Relaxed structures from a DFT study of the midpoint of the slip by 1/6[11-2] on (111) in a random fcc Ag0.917Zn0.083 alloy

They can include metastable forms and reference structures, such as a clean host or a free molecule. Learned potentials proposed many of the starting structures, and made any amorphous part.

The alloy (Ag66Zn6), relaxed in r2SCAN with the slip held at 50% of its length:
72
Lattice="8.6639 -5.0021 0 0 10.0042 0 0.722 0.4168 14.1951" pbc="T T T"
Ag 5.768 -1.672 1.208
Ag 4.325 0.831 1.181
Ag 7.204 0.811 1.171
Ag 1.467 0.864 1.182
Ag 0.066 3.334 1.196
Zn 2.887 3.339 1.2
Ag 5.745 3.338 1.225
Ag 8.644 3.332 1.2
Ag 1.453 5.813 1.195
Ag 4.325 5.831 1.221
Ag 7.207 5.853 1.246
Ag 2.867 8.344 1.176
Ag 7.207 -0.854 3.545
Ag 2.893 1.686 3.525
Ag 8.651 1.67 3.535
Zn 5.782 6.683 3.542
Ag 1.444 9.178 3.548
Ag 8.655 -3.328 3.576
Ag 4.341 -0.854 3.554
Ag 5.771 1.666 3.573
Ag 1.472 4.173 3.561
Ag 4.32 4.193 3.566
Ag 7.205 4.198 3.569
Ag 2.91 6.665 3.566
Ag 7.206 -2.498 5.888
Ag 2.896 0.017 5.906
Ag 5.763 0.023 5.934
Ag 8.664 0.008 5.89
Ag 7.218 2.516 5.92
Ag 1.476 2.556 5.945
Ag 4.3 2.562 5.946
Zn 2.876 5.007 5.902
Ag 5.764 5.027 5.882
Ag 8.692 5.014 5.931
Ag 1.461 7.479 5.893
Ag 4.335 7.477 5.887
Ag 1.476 5.782 8.211
Ag 4.303 5.777 8.227
Ag 2.888 8.333 8.244
Ag 5.767 -1.672 8.264
Ag 8.644 -1.664 8.268
Ag 7.212 0.833 8.29
Ag 1.478 0.894 8.302
Ag 4.309 0.897 8.311
Zn 2.895 3.337 8.262
Ag 5.778 3.329 8.287
Ag 8.688 3.337 8.261
Ag 7.222 5.833 8.264
Ag 4.312 -0.838 10.578
Zn 2.882 1.661 10.598
Ag 8.698 1.669 10.585
Ag 1.473 4.122 10.557
Ag 4.295 4.092 10.609
Ag 7.222 4.159 10.622
Ag 2.895 6.648 10.614
Ag 5.76 6.642 10.604
Ag 1.468 9.208 10.625
Ag 8.671 -3.331 10.652
Ag 7.207 -0.821 10.695
Ag 5.768 1.629 10.731
Ag 5.07 -2.053 13.022
Ag 3.634 0.439 12.959
Ag 2.193 2.902 12.983
Ag 7.909 2.871 13.03
Ag 0.694 5.392 12.998
Ag 6.508 5.429 13.046
Ag 2.155 7.901 13.032
Ag 7.939 -2.075 13.082
Ag 0.714 0.402 13.072
Zn 6.497 0.404 13.093
Ag 5.054 2.934 13.104
Ag 3.618 5.405 13.063

The alloy (Ag66Zn6), relaxed in r2SCAN with the slip held at 50% of its length:
72
Lattice="8.6642 -5.0023 0 0 10.0045 0 -0.722 0.4169 14.1961" pbc="T T T"
Ag 5.049 -1.239 1.305
Ag 3.607 1.289 1.274
Ag 5.076 3.727 1.267
Ag 6.53 6.221 1.333
Ag 0.702 6.282 1.347
Ag 3.619 6.26 1.332
Ag 2.121 8.769 1.322
Ag 7.937 -1.271 1.381
Ag 0.696 1.255 1.394
Ag 6.512 1.254 1.36
Zn 7.942 3.732 1.358
Ag 2.157 3.777 1.359
Ag 6.527 4.592 3.642
Ag 5.102 -2.924 3.674
Zn 7.952 -2.911 3.713
Ag 3.608 -0.423 3.659
Ag 6.5 -0.429 3.702
Ag 2.153 2.088 3.716
Ag 5.025 2.092 3.702
Ag 7.938 2.099 3.686
Ag 0.704 4.567 3.715
Ag 3.625 4.567 3.704
Ag 2.181 7.066 3.7
Ag 0.707 9.592 3.679
Ag 7.959 -4.568 6.014
Ag 6.534 -2.091 6.021
Ag 2.192 0.423 6.044
Ag 5.04 0.443 6.047
Zn 3.622 2.908 6.035
Ag 6.472 2.928 6.044
Ag 5.056 5.394 6.036
Ag 0.732 7.913 6.043
Ag 3.628 7.904 6.033
Ag 7.935 0.434 6.063
Ag 0.772 2.915 6.076
Ag 2.194 5.357 6.082
Ag 5.065 -1.254 8.374
Ag 7.964 -1.256 8.412
Ag 2.175 -1.245 8.396
Ag 0.734 1.273 8.425
Ag 3.596 1.314 8.388
Ag 6.479 1.266 8.438
Ag 5.001 3.738 8.387
Zn 2.152 3.756 8.412
Ag 7.948 3.754 8.387
Ag 0.731 6.234 8.41
Ag 3.597 6.228 8.411
Ag 6.505 6.243 8.394
Ag 5.055 -2.917 10.739
Ag 3.629 -0.386 10.722
Ag 0.73 4.57 10.745
Ag 6.49 4.556 10.748
Ag 7.938 -2.933 10.795
Ag 0.716 -0.413 10.764
Ag 6.486 -0.401 10.762
Ag 2.218 2.103 10.765
Zn 5.069 2.091 10.761
Ag 7.906 2.083 10.775
Ag 3.621 4.531 10.751
Ag 2.165 7.086 10.758
Ag 3.603 -2.069 13.091
Ag 6.485 -2.062 13.121
Ag 2.163 0.424 13.093
Ag 7.939 0.404 13.134
Ag 5.015 0.503 13.077
Ag 0.749 2.895 13.137
Zn 3.59 2.931 13.084
Ag 6.442 2.948 13.15
Ag 2.184 5.377 13.11
Ag 5.026 5.432 13.08
Ag 0.719 7.896 13.1
Ag 7.918 5.39 13.195

The alloy (Ag66Zn6), relaxed in r2SCAN with the slip held at 50% of its length:
72
Lattice="8.6642 -5.0023 0 0 10.0045 0 0 -0.8337 14.1972" pbc="T T T"
Ag 2.868 -1.662 1.226
Ag 5.779 -1.641 1.236
Ag 4.317 0.852 1.242
Ag 0.006 3.345 1.243
Ag 2.899 3.333 1.246
Ag 5.765 3.327 1.21
Zn 8.651 3.307 1.19
Ag 7.252 -4.204 1.337
Ag 7.232 0.874 1.259
Ag 1.437 5.864 1.268
Ag 4.342 5.855 1.277
Ag 1.4 0.795 1.358
Ag 7.264 3.374 3.576
Ag 1.412 8.372 3.597
Ag 4.322 -1.687 3.657
Ag 7.227 -1.695 3.666
Ag 2.899 0.842 3.724
Ag 5.765 0.836 3.687
Ag 8.659 0.824 3.691
Zn 0.013 0.861 3.743
Ag 1.432 3.295 3.674
Ag 4.347 3.316 3.692
Ag 2.885 5.81 3.698
Ag 5.796 5.83 3.707
Ag 7.255 -3.336 6.021
Ag 2.907 -0.835 6.027
Ag 5.764 -0.811 6.028
Ag 8.662 -0.822 6.038
Zn 4.349 1.66 6.026
Ag 7.193 1.683 6.019
Ag 5.781 4.136 6.029
Ag 1.451 6.674 6.018
Ag 4.341 6.651 6.043
Ag 0.016 9.186 5.98
Ag 1.5 1.667 6.068
Ag 2.916 4.106 6.066
Ag 5.784 -2.504 8.372
Ag 1.455 0.022 8.407
Ag 7.202 0.014 8.41
Ag 4.317 0.06 8.371
Ag 0.024 2.502 8.395
Zn 2.882 2.504 8.393
Ag 5.723 2.483 8.378
Ag 1.455 4.987 8.384
Ag 4.319 4.971 8.412
Ag 7.226 4.996 8.378
Ag 0.003 7.512 8.361
Ag 2.892 7.508 8.39
Ag 7.209 -1.653 10.746
Ag 4.345 -1.636 10.719
Zn 5.783 0.831 10.738
Ag 8.64 0.833 10.736
Ag 1.462 3.321 10.721
Ag 7.209 3.313 10.724
Ag 5.772 5.831 10.741
Ag 8.662 -4.177 10.77
Ag 2.941 0.852 10.753
Ag 4.347 3.275 10.76
Ag 2.88 5.838 10.759
Ag 1.438 8.343 10.753
Ag 7.213 -3.34 13.112
Ag 2.883 -0.801 13.102
Ag 5.748 -0.771 13.064
Ag 1.471 1.652 13.112
Zn 4.315 1.675 13.105
Ag 7.165 1.668 13.063
Ag 2.9 4.146 13.103
Ag 0.002 4.157 13.093
Ag 5.758 4.17 13.104
Ag 1.409 6.671 13.11
Ag 4.323 6.689 13.088
Ag 8.648 4.154 13.151

The alloy (Ag66Zn6), relaxed in r2SCAN with the slip held at 50% of its length:
72
Lattice="8.6642 -5.0023 0 0 10.0045 0 0.722 0.4169 14.1899" pbc="T T T"
Ag 5.766 -1.642 1.221
Ag 4.331 0.861 1.234
Ag 7.227 0.867 1.246
Ag 2.913 3.336 1.245
Ag 5.787 3.334 1.244
Zn 8.649 3.311 1.215
Ag 7.234 5.831 1.249
Ag 2.855 8.333 1.242
Ag 8.668 -1.679 1.264
Ag 1.406 0.812 1.259
Ag 1.439 5.844 1.257
Ag 4.337 5.843 1.278
Zn 8.66 -3.321 3.566
Ag 4.327 -0.839 3.582
Ag 7.223 -0.819 3.585
Ag 2.82 1.649 3.595
Ag 8.669 1.68 3.573
Ag 1.427 4.131 3.617
Ag 7.273 4.192 3.552
Ag 2.916 6.638 3.635
Ag 5.84 6.683 3.596
Ag 1.428 9.153 3.558
Ag 5.748 1.692 3.667
Ag 4.355 4.141 3.679
Ag 7.981 -2.11 5.946
Ag 0.731 0.446 5.938
Ag 5.055 -2.104 6.015
Ag 3.647 0.435 6.01
Ag 6.497 0.417 6.036
Ag 7.897 2.911 6.005
Ag 0.719 5.431 6.014
Ag 6.478 5.375 6.01
Ag 2.16 7.93 6.012
Ag 2.269 2.937 6.067
Zn 5.069 2.909 6.056
Ag 3.631 5.382 6.088
Ag 7.949 -3.758 8.344
Ag 6.512 -1.266 8.35
Ag 0.72 8.768 8.34
Ag 3.618 -1.248 8.37
Ag 2.18 1.269 8.381
Ag 5.046 1.301 8.371
Ag 7.929 1.265 8.403
Ag 6.444 3.734 8.369
Ag 0.739 3.751 8.357
Zn 3.599 3.761 8.397
Ag 2.168 6.246 8.384
Ag 5.043 6.228 8.407
Ag 6.496 -2.924 10.727
Ag 2.163 -0.412 10.728
Ag 5.071 -0.394 10.702
Ag 7.933 -0.401 10.723
Ag 0.72 2.078 10.733
Ag 3.666 2.1 10.74
Zn 6.512 2.082 10.73
Ag 5.062 4.526 10.745
Ag 2.178 4.573 10.701
Ag 7.925 4.564 10.703
Ag 0.694 7.092 10.733
Ag 3.603 7.091 10.75
Ag 6.472 0.48 13.043
Ag 5.043 -2.071 13.081
Ag 7.938 -2.079 13.081
Ag 0.704 0.394 13.099
Ag 3.614 0.441 13.082
Ag 2.193 2.911 13.085
Zn 5.045 2.931 13.103
Ag 7.885 2.922 13.063
Ag 0.724 5.406 13.084
Ag 3.619 5.397 13.09
Ag 6.469 5.412 13.085
Ag 2.13 7.923 13.108

The alloy (Ag66Zn6), relaxed in r2SCAN with the slip held at 50% of its length:
72
Lattice="8.6642 -5.0023 0 0 10.0045 0 -0.722 0.4169 14.1932" pbc="T T T"
Ag 7.238 -4.176 1.244
Ag 5.768 -1.643 1.206
Ag 4.324 0.857 1.21
Ag 7.23 0.859 1.223
Ag 2.912 3.33 1.213
Ag 5.793 3.333 1.211
Ag 1.436 5.842 1.238
Ag 4.333 5.85 1.247
Zn -0.011 8.325 1.212
Ag 2.845 8.339 1.236
Ag 1.409 0.821 1.269
Ag 0.006 3.316 1.257
Ag 7.257 4.183 3.544
Ag 5.818 -3.337 3.578
Ag 4.33 -0.85 3.569
Ag 7.231 -0.844 3.574
Zn 0.014 1.683 3.606
Ag 2.863 1.671 3.609
Ag 5.753 1.67 3.601
Ag 1.438 4.141 3.599
Ag 4.334 4.149 3.608
Ag 2.895 6.644 3.617
Ag -0.002 6.69 3.555
Ag 1.425 9.179 3.569
Ag 7.251 -2.504 5.908
Ag 0.017 0.032 5.912
Ag 2.918 0.003 5.931
Ag 5.768 0.018 5.943
Zn 4.36 2.477 5.895
Ag 7.193 2.51 5.936
Ag -0.005 5.023 5.924
Ag 5.779 4.973 5.923
Ag 1.441 7.509 5.938
Ag 4.343 7.477 5.948
Ag 1.499 2.509 6.002
Ag 2.907 4.934 6.018
Ag 7.964 -1.256 8.348
Ag 3.604 1.314 8.309
Ag 5.001 3.729 8.307
Ag 7.959 3.758 8.338
Ag 6.497 6.247 8.343
Ag 5.059 -1.256 8.352
Ag 2.176 -1.243 8.361
Ag 0.734 1.272 8.389
Ag 6.49 1.262 8.39
Zn 2.133 3.764 8.41
Ag 0.737 6.234 8.361
Ag 3.593 6.229 8.395
Ag 7.934 -2.927 10.731
Ag 0.718 -0.412 10.728
Ag 3.625 -0.383 10.687
Ag 6.488 -0.401 10.716
Ag 2.228 2.096 10.722
Zn 5.063 2.085 10.69
Ag 7.919 2.086 10.72
Ag 3.629 4.524 10.72
Ag 0.734 4.57 10.69
Ag 6.482 4.558 10.684
Ag 2.156 7.094 10.738
Ag 5.047 7.084 10.719
Ag 5.025 0.484 13.026
Ag 6.444 2.922 13.042
Ag 3.596 -2.064 13.069
Ag 6.493 -2.08 13.075
Ag 2.165 0.443 13.074
Ag 7.946 0.398 13.07
Ag 0.747 2.906 13.071
Zn 3.602 2.93 13.068
Ag 2.178 5.397 13.066
Ag 5.028 5.413 13.067
Ag 7.925 5.396 13.098
Ag 0.686 7.922 13.1

The alloy (Ag66Zn6), relaxed in r2SCAN with the slip held at 50% of its length:
72
Lattice="8.6642 -5.0023 0 0 10.0045 0 0 -0.8337 14.1988" pbc="T T T"
Ag 7.233 -4.175 1.214
Ag 2.848 -1.665 1.231
Ag 5.766 -1.64 1.193
Ag 4.329 0.86 1.198
Ag 7.235 0.861 1.209
Ag 0 3.317 1.24
Ag 2.91 3.33 1.19
Ag 5.793 3.335 1.192
Zn 8.656 3.32 1.198
Ag 1.44 5.839 1.217
Ag 4.334 5.844 1.22
Ag 1.405 0.818 1.259
Ag 7.259 4.184 3.524
Ag 0 6.688 3.542
Ag 5.817 -3.337 3.551
Ag 1.431 -0.827 3.569
Ag 4.33 -0.842 3.563
Ag 7.225 -0.837 3.566
Zn 0.009 1.682 3.584
Ag 2.871 1.667 3.591
Ag 5.754 1.673 3.593
Ag 1.429 4.141 3.574
Ag 4.335 4.142 3.585
Ag 2.898 6.642 3.59
Ag 4.344 -2.518 5.918
Ag 7.252 -2.506 5.884
Ag 0.02 0.018 5.901
Ag 2.921 0.013 5.949
Ag 5.765 0.032 5.944
Ag 8.656 0.021 5.929
Ag 1.492 2.492 5.942
Zn 4.338 2.479 5.918
Ag 7.205 2.506 5.915
Ag 5.779 4.987 5.896
Ag 1.454 7.493 5.924
Ag 2.909 4.937 5.961
Ag 5.78 -1.678 8.249
Ag 5.721 3.349 8.204
Ag 7.227 -4.176 8.272
Ag 2.888 -1.668 8.28
Ag 1.472 0.862 8.325
Ag 4.334 0.894 8.336
Ag 0.017 3.328 8.25
Zn 2.889 3.338 8.252
Ag 1.447 5.801 8.301
Ag 4.313 5.817 8.295
Ag 0.004 8.34 8.26
Ag 7.191 0.842 8.354
Ag 1.474 3.326 10.628
Ag 4.33 3.274 10.646
Ag 8.66 -4.171 10.721
Ag 4.351 -1.649 10.686
Ag 7.217 -1.633 10.68
Zn 5.775 0.831 10.73
Ag 8.648 0.84 10.731
Ag 7.192 3.307 10.656
Ag 2.884 5.846 10.733
Ag 5.776 5.837 10.701
Ag 1.438 8.345 10.71
Ag 2.943 0.82 10.778
Ag 5.755 -0.768 13.02
Ag 7.172 1.677 13.039
Ag 2.899 4.136 13.038
Ag 5.743 4.156 13.032
Ag 7.211 -3.324 13.057
Ag 2.885 -0.819 13.085
Ag 1.459 1.662 13.066
Zn 4.326 1.69 13.064
Ag 0.009 4.147 13.052
Ag 8.644 4.15 13.081
Ag 1.412 6.674 13.097
Ag 4.32 6.686 13.064

The alloy (Ag66Zn6), relaxed in r2SCAN with the slip held at 50% of its length:
72
Lattice="8.6642 -5.0023 0 0 10.0045 0 0.722 0.4169 14.1943" pbc="T T T"
Ag 8.667 -1.687 1.219
Ag 5.765 -1.641 1.171
Ag 1.411 0.823 1.24
Ag 7.23 0.848 1.199
Ag 4.328 0.856 1.173
Ag 2.909 3.328 1.183
Ag 5.789 3.337 1.19
Zn 8.659 3.319 1.198
Ag 1.433 5.844 1.211
Ag 7.234 5.832 1.215
Ag 4.336 5.851 1.219
Ag 2.85 8.342 1.204
Ag 4.332 -0.847 3.536
Ag 7.229 -0.844 3.549
Ag 8.659 1.685 3.537
Ag 7.255 4.184 3.518
Ag 1.427 9.176 3.538
Zn 8.678 -3.314 3.57
Ag 2.873 1.667 3.572
Ag 5.752 1.671 3.574
Ag 1.43 4.144 3.558
Ag 4.336 4.145 3.58
Ag 2.898 6.647 3.579
Ag 5.817 6.666 3.554
Ag 7.258 -2.504 5.883
Ag 2.916 0.002 5.907
Ag 5.769 0.019 5.908
Ag 8.663 0.019 5.913
Ag 1.498 2.502 5.927
Zn 4.341 2.491 5.905
Ag 7.192 2.511 5.909
Ag 5.774 4.975 5.912
Ag 8.678 5.023 5.876
Ag 1.45 7.5 5.91
Ag 4.348 7.483 5.915
Ag 2.913 4.942 5.952
Ag 5.786 -1.672 8.246
Ag 4.326 0.886 8.245
Ag 8.694 -1.668 8.26
Ag 1.45 0.849 8.264
Ag 7.208 0.85 8.292
Zn 2.876 3.346 8.266
Ag 5.712 3.319 8.261
Ag 8.667 3.341 8.251
Ag 1.456 5.827 8.274
Ag 4.314 5.803 8.301
Ag 7.221 5.83 8.255
Ag 2.901 8.341 8.273
Ag 8.655 -3.347 10.637
Ag 4.362 -0.785 10.606
Ag 7.221 -0.82 10.612
Ag 2.903 1.678 10.574
Zn 5.774 1.674 10.61
Ag 8.635 1.666 10.633
Ag 7.204 4.132 10.601
Ag 1.467 4.159 10.592
Ag 5.772 6.671 10.614
Ag 1.444 9.174 10.633
Ag 4.358 4.095 10.678
Ag 2.892 6.68 10.652
Ag 5.03 -2.075 13.034
Ag 7.925 -2.081 13.043
Ag 3.602 0.448 13.034
Ag 6.455 0.498 12.968
Ag 2.189 2.909 13.033
Ag 0.716 5.397 13.036
Ag 6.466 5.398 13.03
Ag 0.711 0.405 13.08
Zn 5.056 2.915 13.056
Ag 7.934 2.935 13.07
Ag 3.615 5.395 13.055
Ag 2.137 7.923 13.078
